Relaxed structures: Pm-3m FeRh(100) on P4/mbm Nb3Si2(100)

5 cells of FeRh(100) on 2 of Nb3Si2(100), with [02-1] along [010]; the film is strained by +4.8% and +0.7% in the plane and −3.0% along its normal. The learned potential PET-MAD placed the film on the substrate, for up to three pairs of terminations. DFT then relaxed up to 6 Å on each side of the interface, with the rest of the substrate held and the rest of the film rigid, and the same atoms of each slab alone.

The slab of P4/mbm Nb3Si2(100) alone (24 Nb and 16 Si atoms), relaxed in r2SCAN+rVV10:
40
Lattice="0 6.7197 0 -6.9948 0 0 0 0 25.6" pbc="T T F"
Si -6.993 2.486 6.617
Si -3.495 2.486 6.617
Nb -5.245 4.305 7.172
Nb -1.747 4.305 7.172
Nb -5.246 1.18 8.064
Nb -1.749 1.18 8.064
Si -6.993 5.9 8.186
Si -3.496 5.9 8.186
Nb -6.993 3.363 9.176
Nb -3.496 3.363 9.176
Si -3.499 0.83 9.989
Si -0.001 0.83 9.989
Nb -5.246 5.587 10.343
Nb -1.749 5.587 10.343
Nb -5.247 2.194 11.372
Nb -1.749 2.194 11.372
Si -3.497 4.215 11.652
Si 0 4.215 11.652
Nb -3.497 0 12.507
Nb 0 0 12.507
Si -3.497 2.505 13.362
Si 0 2.505 13.362
Nb -5.246 4.514 13.661
Nb -1.749 4.514 13.661
Nb -5.246 1.139 14.678
Nb -1.749 1.137 14.677
Si -3.498 5.869 15.024
Si 0 5.869 15.024
Nb -3.497 3.384 15.895
Nb 0 3.384 15.895
Si -6.993 0.895 16.662
Si -3.499 0.895 16.662
Nb -5.246 5.649 17.109
Nb -1.749 5.648 17.117
Nb -5.246 2.269 17.886
Nb -1.748 2.273 17.878
Si -6.988 4.205 18.569
Si -3.504 4.204 18.569
Nb -3.472 0.044 19.043
Nb -0.025 0.045 19.043

The strained slab of Pm-3m FeRh(100) alone (20 Fe and 20 Rh atoms), relaxed in r2SCAN+rVV10:
40
Lattice="0 6.7197 0 -6.9948 0 0 0 0 24" pbc="T T F"
Fe -6.337 1.128 7.1
Fe -3.539 2.472 7.1
Fe -0.741 3.816 7.1
Fe -4.938 5.16 7.1
Fe -2.14 6.504 7.1
Rh -4.238 0.457 8.354
Rh -1.44 1.8 8.354
Rh -5.637 3.144 8.354
Rh -2.84 4.488 8.354
Rh -0.042 5.832 8.354
Fe -6.337 1.128 9.841
Fe -3.539 2.472 9.841
Fe -0.741 3.816 9.841
Fe -4.938 5.16 9.841
Fe -2.14 6.504 9.841
Rh -4.238 0.456 11.272
Rh -1.44 1.8 11.272
Rh -5.637 3.144 11.272
Rh -2.839 4.488 11.272
Rh -0.041 5.832 11.272
Fe -6.336 1.128 12.723
Fe -3.538 2.472 12.723
Fe -0.741 3.816 12.723
Fe -4.937 5.16 12.723
Fe -2.139 6.504 12.723
Rh -4.238 0.456 14.17
Rh -1.44 1.8 14.17
Rh -5.637 3.144 14.17
Rh -2.839 4.488 14.17
Rh -0.041 5.832 14.17
Fe -6.336 1.128 15.617
Fe -3.538 2.472 15.617
Fe -0.741 3.816 15.617
Fe -4.937 5.16 15.617
Fe -2.139 6.504 15.617
Rh -4.238 0.456 17.064
Rh -1.44 1.8 17.064
Rh -5.637 3.144 17.064
Rh -2.839 4.488 17.064
Rh -0.041 5.832 17.064

The interface (20 Fe, 24 Nb, 20 Rh and 16 Si atoms), relaxed in r2SCAN+rVV10:
80
Lattice="0 6.7197 0 -6.9948 0 0 0 0 38.4" pbc="T T F"
Nb -5.247 1.27 7.395
Nb -1.749 1.27 7.395
Si -3.499 5.93 7.435
Si -0.002 5.93 7.435
Nb -3.499 3.372 8.296
Nb -0.002 3.372 8.296
Si -3.499 0.862 9.198
Si -0.001 0.862 9.198
Nb -5.246 5.603 9.527
Nb -1.749 5.603 9.527
Nb -5.247 2.197 10.544
Nb -1.749 2.197 10.544
Si -3.498 4.182 10.801
Si -0.001 4.182 10.801
Nb -3.499 6.71 11.676
Nb -0.002 6.71 11.676
Si -3.497 2.505 12.517
Si 0 2.505 12.517
Nb -5.246 4.514 12.816
Nb -1.749 4.514 12.816
Nb -5.246 1.154 13.868
Nb -1.749 1.154 13.868
Si -3.497 5.865 14.167
Si 0 5.865 14.167
Nb -6.994 3.338 15.005
Nb -3.492 3.339 15.039
Si -6.993 0.839 15.9
Si -3.487 0.803 15.953
Nb -1.759 5.533 16.137
Nb -5.231 5.554 16.141
Nb -5.208 2.239 17.194
Nb -1.757 2.213 17.217
Si -0.003 4.203 17.443
Si -3.498 4.221 17.561
Nb -0.076 0.019 18.403
Nb -3.415 0.051 18.593
Si -6.873 2.446 19.194
Nb -5.375 4.785 19.3
Nb -1.666 4.399 19.363
Si -3.786 2.633 19.601
Fe -5.301 0.806 20.535
Fe -1.775 1.631 20.453
Fe -0.71 6.168 20.887
Fe -3.546 4.922 20.981
Fe -6.456 3.471 21.179
Rh -4.19 2.723 22.181
Rh -2.873 0.155 22.285
Rh -5.637 5.546 22.315
Rh -0.082 1.394 22.402
Rh -1.552 4.103 22.366
Fe -4.949 0.808 23.727
Fe -2.178 2.115 23.735
Fe -3.606 4.797 23.747
Fe -0.813 6.1 23.731
Fe -6.345 3.47 23.766
Rh -2.889 0.1 25.2
Rh -0.086 1.434 25.217
Rh -4.26 2.787 25.19
Rh -1.501 4.122 25.226
Rh -5.672 5.497 25.201
Fe -4.98 0.77 26.655
Fe -2.182 2.114 26.655
Fe -6.379 3.458 26.655
Fe -3.581 4.802 26.655
Fe -0.783 6.146 26.655
Rh -2.882 0.098 28.102
Rh -0.084 1.442 28.102
Rh -4.281 2.786 28.102
Rh -1.483 4.13 28.102
Rh -5.68 5.474 28.102
Fe -4.98 0.77 29.549
Fe -2.182 2.114 29.549
Fe -6.379 3.458 29.549
Fe -3.581 4.802 29.549
Fe -0.783 6.146 29.549
Rh -2.882 0.098 30.995
Rh -0.084 1.442 30.995
Rh -4.281 2.786 30.995
Rh -1.483 4.13 30.995
Rh -5.68 5.474 30.995

The slab of P4/mbm Nb3Si2(100) alone (24 Nb and 16 Si atoms), relaxed in r2SCAN+rVV10:
40
Lattice="0 6.7197 0 -6.9948 0 0 0 0 25.6" pbc="T T F"
Nb -5.247 1.27 6.857
Nb -1.749 1.27 6.857
Si -3.499 5.93 6.897
Si -0.002 5.93 6.897
Nb -3.499 3.372 7.758
Nb -0.002 3.372 7.758
Si -3.499 0.862 8.66
Si -0.001 0.862 8.66
Nb -5.246 5.603 8.989
Nb -1.749 5.603 8.989
Nb -5.247 2.197 10.006
Nb -1.749 2.197 10.006
Si -3.498 4.182 10.263
Si -0.001 4.182 10.263
Nb -3.499 6.71 11.138
Nb -0.002 6.71 11.138
Si -3.497 2.505 11.979
Si 0 2.505 11.979
Nb -5.246 4.514 12.278
Nb -1.749 4.514 12.278
Nb -5.246 1.154 13.33
Nb -1.749 1.154 13.33
Si -3.497 5.865 13.629
Si 0 5.865 13.629
Nb -3.498 3.347 14.496
Nb 0 3.347 14.496
Si -3.497 0.823 15.37
Si 0 0.823 15.37
Nb -5.246 5.563 15.621
Nb -1.749 5.563 15.621
Nb -5.246 2.249 16.626
Nb -1.749 2.249 16.626
Si -3.497 4.223 17
Si 0 4.223 17
Nb -3.497 0.019 17.89
Nb 0 0.019 17.89
Si -3.497 2.537 18.773
Si 0 2.537 18.773
Nb -5.246 4.652 18.771
Nb -1.749 4.652 18.771

The interface (20 Fe, 24 Nb, 20 Rh and 16 Si atoms), relaxed in r2SCAN+rVV10:
80
Lattice="0 6.7197 0 -6.9948 0 0 0 0 38.4" pbc="T T F"
Nb -3.498 6.678 7.306
Nb -0.001 6.678 7.306
Si -6.994 2.564 7.742
Si -3.496 2.564 7.742
Nb -5.245 4.481 8.398
Nb -1.747 4.481 8.398
Nb -5.245 1.118 9.178
Nb -1.748 1.118 9.178
Si -6.994 5.838 9.658
Si -3.496 5.838 9.658
Nb -3.499 3.339 10.402
Nb -0.002 3.339 10.402
Si -3.497 0.865 11.267
Si 0 0.865 11.267
Nb -5.246 5.6 11.621
Nb -1.748 5.6 11.621
Nb -5.246 2.206 12.62
Nb -1.749 2.206 12.62
Si -3.497 4.215 12.919
Si 0 4.215 12.919
Nb -3.497 0 13.774
Nb 0 0 13.774
Si -6.991 2.515 14.639
Si -3.502 2.517 14.65
Nb -5.25 4.543 14.907
Nb -1.749 4.533 14.913
Nb -5.252 1.15 15.973
Nb -1.746 1.164 15.981
Si -3.477 5.882 16.282
Si -0.024 5.895 16.291
Nb 0 3.356 17.14
Nb -3.501 3.372 17.173
Si -3.459 0.78 18.064
Nb -5.263 5.546 18.139
Si -0.046 0.795 18.161
Nb -1.74 5.499 18.254
Nb -5.188 2.256 19.18
Nb -1.849 2.382 19.229
Si -6.89 4.099 19.714
Si -3.679 4.458 19.82
Fe -3.011 0.263 20.649
Fe -0.041 1.31 20.795
Fe -5.798 5.912 20.772
Fe -1.68 4.514 21.047
Fe -3.893 2.654 21.323
Rh -6.332 3.605 22.181
Rh -1.831 2.206 22.336
Rh -3.773 5.098 22.302
Rh -5.101 0.9 22.409
Rh -0.835 6.322 22.422
Fe -2.917 0.329 23.707
Fe -4.217 2.965 23.742
Fe -1.525 4.271 23.717
Fe -6.991 1.614 23.836
Fe -5.765 5.586 23.766
Rh -2.168 2.279 25.234
Rh -6.389 3.628 25.222
Rh -3.596 4.991 25.212
Rh -0.811 6.306 25.247
Rh -4.972 0.924 25.253
Fe -2.885 0.265 26.676
Fe -0.087 1.609 26.676
Fe -4.284 2.953 26.676
Fe -1.486 4.297 26.676
Fe -5.683 5.641 26.676
Rh -4.983 0.937 28.123
Rh -2.185 2.281 28.123
Rh -6.382 3.625 28.123
Rh -3.584 4.969 28.123
Rh -0.786 6.313 28.123
Fe -2.885 0.265 29.57
Fe -0.087 1.609 29.57
Fe -4.284 2.953 29.57
Fe -1.486 4.297 29.57
Fe -5.683 5.641 29.57
Rh -4.983 0.937 31.017
Rh -2.185 2.281 31.017
Rh -6.382 3.625 31.017
Rh -3.584 4.969 31.017
Rh -0.786 6.313 31.017

The slab of P4/mbm Nb3Si2(100) alone (24 Nb and 16 Si atoms), relaxed in r2SCAN+rVV10:
40
Lattice="0 6.7197 0 -6.9948 0 0 0 0 25.6" pbc="T T F"
Nb -3.498 6.678 6.625
Nb -0.001 6.678 6.625
Si -6.994 2.564 7.061
Si -3.496 2.564 7.061
Nb -5.245 4.481 7.717
Nb -1.747 4.481 7.717
Nb -5.245 1.118 8.497
Nb -1.748 1.118 8.497
Si -6.994 5.838 8.976
Si -3.496 5.838 8.976
Nb -3.499 3.339 9.721
Nb -0.002 3.339 9.721
Si -3.497 0.865 10.586
Si 0 0.865 10.586
Nb -5.246 5.6 10.94
Nb -1.748 5.6 10.94
Nb -5.246 2.206 11.938
Nb -1.749 2.206 11.938
Si -3.497 4.215 12.237
Si 0 4.215 12.237
Nb -3.497 0 13.092
Nb 0 0 13.092
Si -3.497 2.515 13.955
Si 0 2.515 13.955
Nb -5.246 4.545 14.233
Nb -1.748 4.545 14.233
Nb -5.246 1.142 15.271
Nb -1.749 1.142 15.272
Si -3.497 5.894 15.631
Si 0 5.894 15.631
Nb -3.497 3.357 16.45
Nb 0 3.357 16.45
Si -3.497 0.791 17.471
Si 0 0.791 17.471
Nb -5.246 5.526 17.546
Nb -1.748 5.526 17.546
Nb -5.246 2.401 18.451
Nb -1.748 2.401 18.451
Si -3.497 4.199 19.016
Si 0 4.2 19.016
